Relaxed point defects in KLu2CuS4 (Cmcm)

Each is one defect in a periodic cell, named by the atoms that it adds and removes. Nearby atoms may have rearranged, and its site needn't be the most stable one. Unless it was free, the lattice is the bulk crystal's, which may come from another functional.

One S vacancy (Cu10K10Lu20S39), relaxed in r2SCAN:
79
Lattice="-9.6998 -6.6092 0 9.6998 -6.6092 0 0 -13.2184 13.5108" pbc="T T T"
S 0 -13.219 0.012
S -5.816 -6.605 0.012
S -1.926 -6.593 0.024
S 1.926 -6.593 0.024
S 5.816 -6.605 0.012
Lu 0 -8.413 0.747
Lu -7.752 -8.385 0.859
Lu -3.865 -8.382 0.88
Lu 3.865 -8.382 0.88
Lu 7.752 -8.385 0.859
S -5.824 -10.086 1.481
S -1.928 -10.06 1.497
S 1.928 -10.06 1.497
S 5.824 -10.086 1.481
S 0 -3.478 1.478
Cu 0 -15.373 3.378
S -1.962 -14.139 3.378
S 1.962 -14.139 3.378
K -3.896 -11.767 3.378
K 0 -11.798 3.378
K 3.896 -11.767 3.378
Cu -5.758 -8.758 3.378
Cu 5.758 -8.758 3.378
Cu -1.225 -8.714 3.378
Cu 1.225 -8.714 3.378
S -3.767 -7.564 3.378
S 3.767 -7.564 3.378
K -1.875 -5.223 3.378
K 1.875 -5.223 3.378
S 0 -16.696 5.277
S -5.824 -10.086 5.275
S -1.928 -10.06 5.259
S 1.928 -10.06 5.259
S 5.824 -10.086 5.275
Lu -1.948 -14.994 5.896
Lu 1.948 -14.994 5.896
Lu -3.865 -8.382 5.875
Lu 3.865 -8.382 5.875
Lu 0 -8.413 6.009
S -7.773 -13.202 6.731
S -3.883 -13.214 6.743
S 0 -13.219 6.743
S 3.883 -13.214 6.743
S 7.773 -13.202 6.731
Lu 0 -18.042 7.614
Lu -5.814 -11.437 7.606
Lu -1.942 -11.448 7.589
Lu 1.942 -11.448 7.589
Lu 5.814 -11.437 7.606
S -5.829 -16.349 8.219
S -1.943 -16.346 8.229
S 1.943 -16.346 8.229
S 5.829 -16.349 8.219
S 0 -9.757 8.259
K -1.947 -21.282 10.133
K 1.947 -21.282 10.133
S -3.881 -18.909 10.133
S 0 -18.917 10.133
S 3.881 -18.909 10.133
Cu -5.822 -17.655 10.133
Cu -1.938 -17.662 10.133
Cu 1.938 -17.662 10.133
Cu 5.822 -17.655 10.133
K -3.888 -14.675 10.133
K 0 -14.67 10.133
K 3.888 -14.675 10.133
S -1.951 -12.313 10.133
S 1.951 -12.313 10.133
Cu 0 -11.105 10.133
S 0 -22.975 12.007
S -5.829 -16.349 12.047
S -1.943 -16.346 12.037
S 1.943 -16.346 12.037
S 5.829 -16.349 12.047
Lu -7.758 -18.057 12.677
Lu 7.758 -18.057 12.677
Lu -3.885 -18.046 12.66
Lu 0 -18.042 12.652
Lu 3.885 -18.046 12.66
